Relaxed structures from a DFT study of these cases:
- an O vacancy with added F near the interface of amorphous HfO2 on amorphous InGa3Zn2O8
- an O vacancy near the interface of amorphous HfO2 on amorphous InGa3Zn2O8

They can include metastable forms and reference structures, such as a clean host or a free molecule. Learned potentials proposed many of the starting structures, and made any amorphous part.

A periodic cell (FGa30Hf40In10O159Zn20, charge +1), relaxed in r2SCAN:
260
Lattice="11 0 0 0 11 0 0 0 25.96" pbc="T T T"
O 6.265 8.395 0.044
Ga 0.867 4.875 0.207
O 0.62 1.365 0.384
Ga 1.831 9.392 0.531
O 4.287 0.025 0.694
O 4.518 5.785 0.805
O 0.53 8.113 0.792
Zn 4.767 1.946 0.974
O 10.225 5.897 0.99
O 3.445 8.49 0.971
In 9.764 2.45 1.115
O 7.689 10.018 1.276
Zn 7.213 0.885 1.631
O 1.808 5.603 1.698
O 7.236 5.93 1.712
In 9.811 9.913 1.675
Zn 7.142 8.045 1.804
O 1.041 10.415 1.916
Ga 1.425 1.363 2.096
O 6.249 2.682 2.137
Zn 5.695 4.649 2.079
Ga 4.502 9.797 2.114
O 3.182 2.082 2.181
O 0.643 3.139 2.329
Ga 0.474 6.881 2.264
O 9.169 8.003 2.411
O 9.465 0.823 2.526
Ga 8.905 5.597 2.532
In 3.453 6.845 2.55
Zn 2.651 3.926 2.629
O 9.011 3.72 2.675
O 5.247 8.129 2.921
O 5.788 0.076 2.99
O 1.673 7.951 3.205
O 4.205 4.965 3.411
O 3.341 10.185 3.54
Zn 7.564 2.825 3.635
O 10.603 5.877 3.593
Zn 4.102 1.022 3.697
Ga 1.509 9.772 3.667
Ga 0.086 4.114 3.817
O 1.236 0.89 4.017
O 8.167 6.111 4.255
O 10.682 9.628 4.361
Ga 6.837 10.697 4.441
In 9.216 7.929 4.521
In 10.156 0.777 4.59
O 1.9 4.151 4.606
O 7.25 8.934 4.648
Ga 5.619 7.968 4.741
O 8.073 1.04 4.915
O 3.267 6.904 4.951
O 10.416 2.948 5.078
O 6.648 3.591 5.084
O 3.84 2.053 5.213
Ga 3.487 5.099 5.207
Ga 7.232 5.226 5.53
In 1.867 2.183 5.589
O 5.828 6.412 5.649
O 5.962 0.219 5.962
Zn 5.155 2.956 6.216
Ga 2.809 7.983 6.33
O 4.674 8.656 6.339
O 9.783 7.874 6.484
O 10.787 0.425 6.609
Zn 10.982 9.406 6.559
O 1.957 9.581 6.562
Ga 7.532 1.119 6.798
Ga 10.338 3.403 6.877
O 4.058 4.502 6.862
Ga 4.926 10.304 7.115
O 1.071 2.908 7.317
O 7.865 5.211 7.276
O 10.43 5.143 7.369
Zn 5.692 7.091 7.434
F 3.479 0.38 7.532
O 6.321 2.281 7.59
O 9.031 2.301 7.591
Ga 9.104 6.622 7.672
O 2.048 7.126 7.742
O 8.31 10.703 7.782
O 7.416 7.628 8.213
Ga 9.951 0.468 8.281
Zn 0.912 5.689 8.359
Ga 2.069 10.209 8.47
In 7.654 3.593 8.701
O 0.177 9.8 8.66
O 5.827 10.36 8.669
Ga 4.157 4.627 8.839
O 4.543 6.609 8.902
Ga 7.455 9.371 8.896
Zn 1.792 2.497 8.967
O 3.772 2.815 9.141
Zn 5.433 1.52 9.201
O 10.168 6.882 9.28
O 3.406 9.15 9.276
Ga 2.82 7.332 9.458
O 5.978 4.576 9.613
O 1.892 0.613 9.686
O 2.385 5.366 9.677
Ga 10.677 8.649 10.048
O 9.879 0.993 10.072
O 7.141 2.01 10.112
In 6.293 6.578 10.245
O 8.885 9.316 10.193
O 8.839 4.125 10.453
O 6.352 8.746 10.498
Ga 4.75 9.81 10.543
O 1.353 7.815 10.596
Ga 9.537 5.832 10.732
O 4.777 0.623 10.761
O 1.197 2.975 10.755
Zn 0.542 0.373 11.049
Ga 8.268 0.869 11.023
In 3.242 1.896 11.161
O 8.118 6.814 11.231
Ga 1.862 4.668 11.456
Zn 7.213 3.419 11.568
O 3.561 3.898 11.736
O 10.984 5.194 11.661
Ga 7.871 8.769 11.722
O 0.08 9.554 11.848
O 5.013 6.593 11.884
In 10.255 3.062 11.997
O 4.298 9.219 12.233
O 7.6 10.645 12.226
O 8.338 2.043 12.515
Ga 1.125 7.98 12.484
Ga 4.724 4.971 12.56
O 10.979 1.216 12.749
O 2.092 6.257 12.834
O 2.737 0.841 12.875
O 6.274 4.106 13.006
Zn 5.579 8.041 13.128
O 1.277 3.649 13.309
O 10.535 7.31 13.329
O 7.491 8.207 13.41
Zn 10.363 10.4 13.432
Zn 3.409 10.141 13.571
O 9.7 4.135 13.81
Hf 0.242 5.453 13.86
Hf 7.388 0.775 14.082
Hf 1.522 1.853 14.087
O 2.042 8.549 14.08
O 4.302 5.178 14.409
Zn 8.877 7.381 14.489
O 5.689 1.989 14.715
Hf 3.159 6.859 14.705
O 8.923 10.655 14.708
O 4.88 7.919 14.941
O 0.546 10.819 15.039
Hf 5.778 3.981 15.055
O 6.106 10.576 15.247
O 8.418 2.105 15.351
O 1.655 5.591 15.37
O 2.975 2.335 15.488
O 3.3 10.502 15.473
O 7.363 5.033 15.609
O 10.085 5.908 15.606
O 0.309 2.236 15.708
Hf 9.164 4.032 15.819
Hf 9.918 0.832 16.091
Hf 4.578 0.921 16.101
O 7.959 7.832 16.146
Hf 1.558 9.436 16.125
Hf 6.17 8.816 16.374
O 2.676 7.623 16.598
O 10.988 8.086 16.686
O 5.42 3.958 17.043
Hf 1.81 2.973 17.125
O 10.963 4.105 17.09
Hf 0.688 6.187 17.065
O 5.482 7.172 17.536
O 10.133 10.363 17.48
O 5.947 1.202 17.589
O 8.453 4.258 17.743
Hf 9.136 8.474 17.719
Hf 6.863 5.609 17.792
O 9.513 1.818 17.878
O 3.496 1.868 17.879
O 4.94 9.711 17.867
O 7.492 9.68 17.853
O 2.178 10.064 17.869
O 2.193 4.798 18.015
Hf 3.689 8.075 18.405
O 1.043 1.754 18.53
O 8.247 6.838 18.691
Hf 5.275 2.83 18.782
Hf 10.055 3.634 18.912
O 10.766 5.759 18.918
O 1.665 7.507 18.988
Hf 10.078 0.398 19.232
Hf 6.404 10.92 19.161
Hf 2.682 0.481 19.291
O 6.107 4.751 19.437
O 10.143 8.432 19.532
O 3.848 6.444 19.651
O 6.914 2.092 19.79
Hf 1.791 5.609 19.904
O 4.631 0.923 19.977
O 3.276 9.409 20.084
O 8.349 10.792 20.077
O 0.79 10.774 20.159
O 0.746 3.886 20.329
O 8.888 4.525 20.316
O 4.188 3.44 20.424
Hf 9.47 6.512 20.443
O 9.878 2.056 20.452
Hf 0.979 8.762 20.49
O 6.124 9.734 20.884
O 2.373 1.577 21.125
Hf 4.747 5.329 21.151
Hf 7.585 3.27 21.263
O 0.408 6.797 21.28
O 8.053 7.691 21.326
Hf 0.575 2.273 21.51
O 2.666 5.604 21.741
Hf 8.068 9.641 21.766
Hf 4.378 9.05 21.863
O 10.24 9.497 21.897
Hf 4.217 2.005 21.973
O 6.635 4.919 21.994
O 5.277 7.18 22.014
O 2.294 8.45 22.149
O 6.225 2.157 22.52
O 9.134 5.76 22.542
O 4.267 10.969 22.539
O 8.704 2.8 22.915
O 4.231 3.97 22.893
Hf 7.213 6.696 22.949
O 0.51 3.469 23.122
Hf 1.64 6.779 23.061
O 0.427 0.946 23.237
O 7.072 8.753 23.43
O 8.635 10.756 23.472
Hf 10.633 10.17 23.69
Hf 9.694 4.341 23.817
O 0.325 8.233 23.941
O 3.179 1.734 24.023
O 4.259 8.934 24.053
Hf 7.117 2.253 24.401
O 3.09 6.363 24.432
O 0.306 5.809 24.53
O 5.767 5.978 24.49
Hf 3.948 10.883 24.564
O 6.106 0.347 24.742
Hf 1.288 2.193 24.658
Hf 4.137 4.495 24.756
O 8.394 6.811 24.775
O 8.021 4.033 24.98
O 1.951 10.349 24.961
Hf 7.465 9.911 25.09
O 5.434 3.04 25.407
Hf 10.193 7.378 25.361
Hf 4.61 7.461 25.394
O 10.666 3.536 25.538
O 2.333 3.838 25.511
O 9.599 9.463 25.479
Zn 7.229 5.569 25.797
O 8.239 1.419 25.937

A periodic cell (FGa30Hf40In10O159Zn20, charge +1), relaxed in r2SCAN:
260
Lattice="11 0 0 0 11 0 0 0 25.96" pbc="T T T"
O 8.164 1.468 0.003
O 6.22 8.427 0.025
Ga 0.822 4.898 0.152
O 0.653 1.363 0.37
Ga 1.788 9.412 0.552
O 4.161 0.039 0.687
Zn 4.714 1.921 0.793
O 4.459 5.815 0.79
O 10.25 5.894 0.938
O 0.357 8.241 0.885
O 3.406 8.525 0.987
In 9.763 2.463 1.091
O 7.718 9.961 1.29
O 1.778 5.632 1.635
Zn 7.333 0.842 1.694
O 7.133 5.856 1.686
Zn 7.031 8.041 1.794
In 9.808 9.8 1.772
O 1.187 10.438 1.973
Ga 1.433 1.331 2.11
O 3.154 2.156 2.116
Zn 5.632 4.648 2.071
Ga 4.418 9.897 2.177
O 6.027 2.673 2.3
O 0.581 3.122 2.291
Ga 0.444 6.853 2.258
O 9.448 0.837 2.389
O 8.961 7.773 2.376
Zn 2.515 3.971 2.519
Ga 8.793 5.729 2.572
In 3.429 6.839 2.551
O 8.984 3.797 2.71
O 5.767 0.115 2.884
O 5.197 8.162 2.913
O 1.651 7.932 3.152
O 4.151 4.869 3.348
Zn 4.611 1.783 3.427
O 10.543 5.887 3.592
Ga 10.859 4.073 3.712
O 3.338 10.237 3.697
Zn 7.556 2.92 3.758
Ga 1.405 9.71 3.767
O 10.35 9.642 3.932
O 1.085 0.871 4.016
O 8.036 6.126 4.327
Ga 6.863 10.769 4.333
In 9.996 0.763 4.541
O 1.867 4.061 4.527
In 9.108 7.952 4.532
O 7.962 1.167 4.632
O 7.219 9.009 4.621
Ga 5.589 8.044 4.736
O 3.204 6.726 4.847
O 10.37 2.948 5.077
O 6.389 3.737 5.053
Ga 3.434 4.966 5.125
O 3.758 1.647 5.206
In 1.737 2.184 5.48
Ga 3.88 10.668 5.469
Ga 7.042 5.334 5.645
O 1.625 9.386 5.628
O 5.694 0.114 5.707
O 5.846 6.707 5.931
O 4.335 8.868 5.953
Ga 2.66 7.937 6.058
Zn 5.141 2.775 6.218
O 9.695 7.987 6.507
O 10.6 0.332 6.568
Zn 10.996 9.412 6.744
Ga 10.388 3.59 6.824
O 4.021 4.344 6.758
O 10.63 5.352 7.102
O 8.05 5.056 7.176
F 3.041 0.025 7.271
Ga 6.545 0.191 7.327
O 1.067 2.876 7.263
Zn 5.529 7.877 7.515
O 6.224 1.993 7.613
Ga 9.158 6.575 7.608
O 2.096 7.409 7.709
O 9.241 2.541 7.757
O 8.224 10.709 7.962
Ga 9.719 0.794 8.128
O 5.935 9.694 8.185
Zn 0.954 5.905 8.298
O 7.539 7.408 8.347
In 7.656 3.521 8.635
Ga 4.163 4.704 8.675
O 0.535 9.668 8.66
O 4.587 6.688 8.806
Ga 2.275 10.273 8.855
Zn 1.731 2.602 8.956
Ga 7.642 9.168 8.951
O 3.699 2.913 9.13
O 10.278 6.813 9.242
Zn 5.341 1.876 9.346
O 5.961 4.543 9.408
Ga 2.918 7.366 9.443
O 2.424 5.428 9.563
O 3.529 9.157 9.551
O 1.931 0.747 9.841
O 9.845 0.927 10.008
Ga 10.84 8.59 10.025
In 6.375 6.535 10.099
O 7.129 2.062 10.154
O 9.067 9.179 10.231
O 8.871 4.122 10.449
O 6.483 8.788 10.513
O 4.74 0.593 10.587
O 1.446 7.75 10.631
O 1.179 3.077 10.737
Ga 9.575 5.826 10.707
Ga 4.899 9.79 10.714
Zn 0.446 0.359 11.016
Ga 8.274 0.89 11.019
In 3.217 1.919 11.199
O 8.137 6.759 11.24
Ga 1.89 4.758 11.38
Zn 7.363 3.492 11.627
O 3.561 3.942 11.699
O 0.029 5.256 11.675
Ga 7.991 8.712 11.748
O 5.119 6.606 11.792
O 0.198 9.553 11.859
In 10.327 3.083 12.018
O 7.675 10.623 12.21
O 4.556 9.296 12.414
O 8.398 2.035 12.518
Ga 4.75 5.008 12.509
Ga 1.193 7.982 12.514
O 0.041 1.213 12.737
O 2.159 6.257 12.841
O 2.869 0.872 12.936
O 6.27 4.101 12.975
Zn 5.719 7.933 13.175
O 1.287 3.63 13.326
O 10.623 7.339 13.382
O 7.615 8.184 13.441
Zn 10.431 10.38 13.437
Zn 3.497 10.149 13.658
O 9.717 4.16 13.799
Hf 0.289 5.452 13.862
Hf 7.431 0.75 14.085
Hf 1.565 1.84 14.104
O 2.13 8.567 14.087
O 4.338 5.201 14.362
Zn 8.951 7.356 14.557
O 5.736 1.99 14.699
Hf 3.201 6.866 14.73
O 8.978 10.647 14.703
Hf 5.787 3.984 15.034
O 4.942 7.89 14.961
O 0.598 10.826 15.037
O 8.457 2.095 15.339
O 6.144 10.578 15.262
O 1.686 5.601 15.38
O 3.015 2.371 15.493
O 3.331 10.518 15.541
O 7.378 5.023 15.584
O 10.103 5.908 15.604
O 0.349 2.235 15.717
Hf 9.175 4.029 15.812
Hf 9.957 0.834 16.093
Hf 4.611 0.956 16.102
O 7.959 7.813 16.182
Hf 1.576 9.436 16.153
Hf 6.186 8.824 16.41
O 2.703 7.639 16.611
O -0.001 8.086 16.687
O 5.426 3.957 17.023
Hf 1.83 2.987 17.13
O 10.973 4.111 17.085
Hf 0.697 6.186 17.076
O 10.164 10.365 17.478
O 5.958 1.209 17.594
O 5.486 7.172 17.555
O 8.462 4.268 17.728
Hf 9.148 8.481 17.733
Hf 6.872 5.618 17.789
O 9.525 1.823 17.867
O 3.508 1.876 17.88
O 4.965 9.704 17.911
O 7.518 9.7 17.863
O 2.174 10.063 17.895
O 2.196 4.814 18.02
Hf 3.696 8.078 18.428
O 1.06 1.762 18.526
O 8.244 6.845 18.704
Hf 5.278 2.842 18.781
Hf 10.06 3.644 18.91
O 10.759 5.772 18.916
O 1.664 7.517 18.995
Hf 10.07 0.403 19.233
Hf 6.405 10.928 19.179
Hf 2.683 0.497 19.297
O 6.117 4.752 19.429
O 10.138 8.451 19.543
O 3.842 6.441 19.653
O 6.915 2.1 19.782
Hf 1.78 5.62 19.916
O 4.631 0.935 19.98
O 3.271 9.418 20.092
O 8.348 10.807 20.09
O 0.78 10.792 20.17
O 0.744 3.891 20.318
O 8.886 4.534 20.31
O 9.88 2.066 20.434
O 4.192 3.449 20.423
Hf 9.453 6.527 20.453
Hf 0.976 8.779 20.496
O 6.119 9.758 20.899
O 2.37 1.59 21.123
Hf 7.565 3.295 21.249
Hf 4.731 5.337 21.16
O 0.396 6.808 21.278
O 8.044 7.719 21.332
Hf 0.566 2.272 21.507
O 2.656 5.622 21.746
Hf 8.067 9.671 21.791
Hf 4.37 9.062 21.864
O 10.227 9.507 21.928
Hf 4.207 2.014 21.979
O 6.616 4.934 21.995
O 5.269 7.195 22
O 2.27 8.47 22.149
O 6.209 2.162 22.504
O 9.107 5.78 22.527
O 4.239 10.979 22.537
O 8.691 2.804 22.884
O 4.212 3.979 22.893
Hf 7.191 6.723 22.947
O 0.498 3.486 23.097
Hf 1.612 6.801 23.062
O 0.413 0.96 23.233
O 7.064 8.779 23.437
O 8.606 10.811 23.485
Hf 10.628 10.181 23.724
Hf 9.681 4.349 23.782
O 3.172 1.737 24.041
O 0.319 8.24 23.973
O 4.233 8.928 24.033
Hf 7.11 2.256 24.378
O 3.057 6.384 24.428
O 0.262 5.821 24.486
O 5.731 6.008 24.485
Hf 3.893 10.86 24.556
Hf 1.274 2.204 24.654
Hf 4.111 4.537 24.747
O 6.053 0.366 24.772
O 8.358 6.82 24.773
O 8.006 4.042 24.936
O 1.892 10.309 24.933
Hf 7.445 9.93 25.108
O 5.445 3.097 25.402
Hf 10.145 7.391 25.366
Hf 4.568 7.486 25.418
O 9.551 9.467 25.449
O 10.641 3.525 25.499
O 2.306 3.867 25.484
Zn 7.197 5.555 25.774

A periodic cell (FGa30Hf40In10O159Zn20, charge +1), relaxed in r2SCAN:
260
Lattice="11 0 0 0 11 0 0 0 25.96" pbc="T T T"
O 6.266 8.379 0.029
Ga 0.862 4.821 0.167
O 0.614 1.301 0.377
Ga 1.796 9.335 0.544
O 4.277 0 0.682
O 4.518 5.734 0.738
O 0.436 8.109 0.858
O 3.44 8.451 0.884
Zn 4.788 1.891 0.975
In 9.724 2.383 1.049
O 10.271 5.818 0.963
O 7.704 9.947 1.323
Zn 7.285 0.828 1.701
O 1.825 5.485 1.657
O 7.164 5.807 1.718
Zn 7.067 7.984 1.804
In 9.796 9.78 1.778
O 1.091 10.361 1.955
Ga 1.402 1.257 2.114
O 6.273 2.61 2.14
Zn 5.681 4.549 2.077
Ga 4.474 9.747 2.071
O 3.164 2.019 2.221
O 0.617 3.025 2.336
Ga 0.519 6.752 2.256
O 9.001 7.726 2.348
In 3.483 6.737 2.44
O 9.35 0.857 2.476
Ga 8.868 5.707 2.528
O 9.025 3.748 2.697
Zn 2.536 3.846 2.683
O 5.206 8.075 2.847
O 5.772 0.052 3
O 1.757 7.84 3.068
O 4.189 4.857 3.344
O 3.357 10.133 3.512
Zn 4.064 0.981 3.617
O 10.647 5.787 3.595
Zn 7.54 2.845 3.661
Ga 10.759 3.955 3.676
Ga 1.515 9.614 3.729
O 10.309 9.617 3.886
O 1.17 0.79 4.065
O 8.213 6.058 4.334
Ga 6.833 10.672 4.435
In 10.07 0.682 4.537
In 9.129 7.952 4.526
O 7.176 8.892 4.532
O 2.057 3.872 4.698
Ga 5.47 8.025 4.689
O 7.992 1.102 4.904
O 3.349 6.786 4.885
O 6.482 3.701 4.999
O 10.386 2.855 5.084
Ga 3.489 5 5.15
O 3.925 1.456 5.508
O 1.449 9.085 5.507
Ga 7.134 5.295 5.561
In 1.841 1.983 5.659
O 5.853 6.593 5.745
Ga 2.69 7.946 6.105
O 4.412 8.886 6.144
O 6.119 10.937 6.101
Zn 5.108 2.937 6.155
O 9.713 7.959 6.514
Ga 4.331 10.814 6.502
O 10.385 0.153 6.579
Ga 7.459 1.094 6.792
Ga 10.357 3.435 6.838
O 4.055 4.449 6.832
Zn 0.099 9.344 6.843
F 2.26 0.064 6.942
O 7.977 5.152 7.221
O 10.608 5.183 7.201
O 0.898 2.561 7.397
Zn 5.563 7.524 7.386
O 6.292 2.315 7.528
O 9.009 2.346 7.569
Ga 9.196 6.551 7.568
O 2.058 7.445 7.755
O 8.092 10.878 8.111
Ga 9.855 0.702 8.243
O 7.391 7.619 8.175
Zn 0.935 5.9 8.336
O 4.309 10.984 8.292
In 7.604 3.632 8.679
O 0.649 9.839 8.722
Ga 4.165 4.7 8.779
O 4.546 6.755 8.82
Ga 7.763 9.256 8.891
Ga 2.535 10.486 8.874
Zn 1.771 2.65 9.047
Zn 5.304 1.532 9.091
O 3.747 2.902 9.159
O 10.225 6.851 9.175
O 5.947 4.678 9.547
Ga 2.865 7.418 9.497
O 2.432 5.458 9.594
O 3.419 9.159 9.891
O 2.051 0.846 9.993
Ga 10.919 8.728 10.028
O 9.904 1.019 10.058
O 7.103 2.081 10.055
In 6.284 6.697 10.12
O 9.126 9.241 10.165
O 6.465 9.023 10.29
O 8.817 4.198 10.426
O 1.037 3.207 10.721
Ga 9.537 5.902 10.665
O 1.328 7.681 10.65
Ga 4.87 9.909 10.84
O 4.982 0.722 10.853
Ga 8.248 0.965 10.97
Zn 0.548 0.476 11.101
O 8.097 6.909 11.103
In 3.421 1.996 11.252
Ga 1.818 4.793 11.434
Zn 7.19 3.479 11.537
O 3.536 4.032 11.697
O 10.937 5.362 11.713
Ga 7.996 8.812 11.686
O 5.076 6.751 11.835
O 0.235 9.633 11.861
In 10.237 3.157 12
O 7.77 10.658 12.169
O 8.308 2.107 12.48
Ga 4.719 5.117 12.501
Ga 1.177 8.035 12.527
O 4.76 9.463 12.571
O 10.984 1.307 12.784
O 2.129 6.313 12.849
O 2.828 0.925 12.938
O 6.232 4.188 12.944
O 1.29 3.734 13.305
Zn 5.775 7.987 13.272
O 10.63 7.44 13.449
O 7.666 8.217 13.368
Zn 10.415 10.431 13.431
Zn 3.493 10.221 13.687
O 9.71 4.187 13.815
Hf 0.247 5.522 13.879
Hf 7.419 0.789 14.073
Hf 1.547 1.946 14.079
O 2.17 8.629 14.068
O 4.314 5.253 14.358
Zn 8.972 7.471 14.576
O 5.729 2.03 14.664
Hf 3.188 6.912 14.74
O 8.955 10.672 14.695
Hf 5.761 4.022 15.015
O 4.943 7.913 15.009
O 0.571 10.821 15.043
O 8.453 2.116 15.324
O 6.148 10.621 15.288
O 1.665 5.654 15.38
O 3.011 2.433 15.486
O 7.348 5.054 15.586
O 10.075 5.943 15.623
O 3.333 10.567 15.583
O 0.363 2.233 15.722
Hf 9.15 4.062 15.812
Hf 9.948 0.843 16.087
Hf 4.609 1.016 16.1
O 7.946 7.888 16.163
Hf 1.571 9.467 16.162
Hf 6.166 8.872 16.453
O 2.698 7.669 16.618
O 10.996 8.109 16.697
O 5.404 3.928 16.999
Hf 1.82 2.996 17.138
O 10.96 4.123 17.071
Hf 0.689 6.209 17.089
O 10.136 10.38 17.483
O 5.94 1.202 17.609
O 5.479 7.18 17.57
O 8.439 4.263 17.721
Hf 9.14 8.493 17.741
Hf 6.854 5.626 17.789
O 9.514 1.83 17.866
O 3.491 1.88 17.884
O 7.506 9.707 17.908
O 2.142 10.082 17.912
O 2.188 4.82 18.022
O 4.954 9.698 17.972
Hf 3.686 8.072 18.446
O 1.038 1.777 18.545
O 8.244 6.841 18.677
Hf 5.27 2.845 18.785
Hf 10.049 3.643 18.9
O 10.752 5.761 18.916
O 1.65 7.505 18.993
Hf 10.058 0.413 19.238
Hf 6.397 10.934 19.217
Hf 2.664 0.503 19.309
O 6.069 4.766 19.403
O 10.134 8.439 19.544
O 3.832 6.452 19.684
O 6.906 2.092 19.788
Hf 1.776 5.611 19.925
O 4.617 0.929 19.993
O 3.24 9.414 20.105
O 8.354 10.804 20.126
O 0.758 10.794 20.182
O 0.723 3.89 20.331
O 8.853 4.525 20.275
O 4.18 3.437 20.423
Hf 9.46 6.5 20.443
O 9.843 2.078 20.451
Hf 0.968 8.772 20.51
O 6.129 9.741 20.934
O 2.354 1.596 21.132
Hf 4.74 5.314 21.167
Hf 7.61 3.243 21.269
O 0.402 6.788 21.276
O 8.043 7.677 21.317
Hf 0.546 2.272 21.519
O 2.655 5.579 21.753
Hf 8.085 9.623 21.8
Hf 4.363 9.037 21.861
O 10.253 9.453 21.934
Hf 4.206 1.995 21.978
O 6.636 4.889 21.973
O 5.285 7.168 22.021
O 2.273 8.433 22.161
O 6.222 2.126 22.503
O 9.132 5.715 22.494
O 4.223 10.953 22.527
O 8.695 2.788 22.931
O 4.237 3.951 22.896
Hf 7.226 6.664 22.94
O 0.473 3.448 23.13
Hf 1.624 6.755 23.068
O 0.418 0.912 23.226
O 7.163 8.699 23.485
O 8.645 10.752 23.488
Hf 10.641 10.135 23.731
Hf 9.657 4.345 23.849
O 3.166 1.701 24.024
O 0.323 8.191 23.982
O 4.268 8.912 24.015
Hf 7.097 2.19 24.389
O 3.086 6.336 24.417
O 0.298 5.771 24.515
O 5.781 5.939 24.461
Hf 3.92 10.85 24.556
O 6.066 0.306 24.707
Hf 1.268 2.145 24.653
Hf 4.127 4.463 24.769
O 8.434 6.614 24.757
O 1.92 10.291 24.959
O 8.03 3.922 25.053
Hf 7.478 9.925 25.134
Hf 4.627 7.439 25.338
O 5.423 3 25.412
Hf 10.171 7.333 25.386
O 10.66 3.474 25.526
O 2.324 3.789 25.478
O 9.573 9.403 25.492
Zn 7.187 5.473 25.804
O 8.207 1.282 25.889
